Relaxed point defects in Al2Zr8N4Pb4Ag (Pm)

Each is one defect in a periodic cell, named by the atoms that it adds and removes. Nearby atoms may have rearranged, and its site needn't be the most stable one. Unless it was free, the lattice is the bulk crystal's, which may come from another functional.

One interstitial He atom (Ag4Al8HeN16Pb16Zr32), relaxed in r2SCAN with the lattice free:
77
Lattice="5.7247 6.6024 -0.0473 0 13.2048 0 3.66 26.4095 19.4511" pbc="T T T"
Zr 4.789 8.229 2.24
Zr 4.789 11.53 2.241
Zr 4.788 14.831 2.242
Zr 4.789 18.132 2.241
Zr 1.923 6.578 2.264
Zr 1.923 9.879 2.264
Zr 1.925 13.18 2.268
Zr 1.925 16.482 2.268
N 0.976 8.229 3.544
N 3.846 9.876 3.517
N 0.978 11.527 3.547
N 3.844 13.179 3.521
N 0.983 14.831 3.546
N 3.844 16.483 3.521
N 0.978 18.135 3.547
N 3.846 19.786 3.517
Zr 5.755 13.187 4.748
Zr 5.755 16.476 4.748
Zr 5.761 19.783 4.742
Zr 2.896 21.433 4.748
Zr 5.761 23.084 4.742
Zr 2.902 11.526 4.752
Zr 2.909 14.831 4.761
Zr 2.902 18.136 4.752
Pb 1.965 13.175 7.342
Pb 1.965 16.487 7.342
Pb 4.809 21.433 7.341
Pb 4.86 18.151 7.363
Pb 1.926 19.785 7.361
Pb 1.926 23.082 7.361
Pb 4.86 24.716 7.363
Pb 4.838 14.831 7.494
Ag 3.683 16.839 9.723
Ag 3.676 19.873 9.735
He 6.617 21.433 9.673
Ag 3.676 22.994 9.735
Ag 3.683 26.027 9.723
Pb 5.528 23.084 12.042
Pb 5.523 26.385 12.005
Pb 2.665 28.036 12.035
Pb 5.523 29.687 12.005
Pb 5.528 32.988 12.042
Pb 2.603 18.139 12.093
Pb 2.607 21.433 12.076
Pb 2.603 24.728 12.093
Zr 6.474 24.736 14.621
Zr 6.471 28.036 14.617
Zr 6.474 31.336 14.621
Zr 6.485 34.638 14.621
Zr 3.62 23.082 14.664
Zr 3.619 26.388 14.666
Zr 3.619 29.684 14.666
Zr 3.62 32.99 14.664
N 4.586 24.733 15.879
N 4.586 28.036 15.879
N 7.44 29.685 15.857
N 4.586 31.339 15.879
N 7.441 32.986 15.859
N 4.587 34.638 15.879
N 7.441 36.29 15.859
N 7.44 39.592 15.857
Zr 5.548 26.385 17.142
Zr 5.548 29.687 17.142
Zr 8.41 31.336 17.119
Zr 5.548 32.988 17.142
Zr 8.411 34.638 17.122
Zr 5.548 36.288 17.142
Zr 8.41 37.941 17.119
Zr 8.408 41.241 17.12
Al 6.529 31.337 19.421
Al 6.526 34.638 19.42
Al 9.375 36.29 19.396
Al 6.529 37.94 19.421
Al 9.373 39.59 19.396
Al 6.527 41.241 19.422
Al 9.373 42.891 19.396
Al 9.375 46.191 19.396
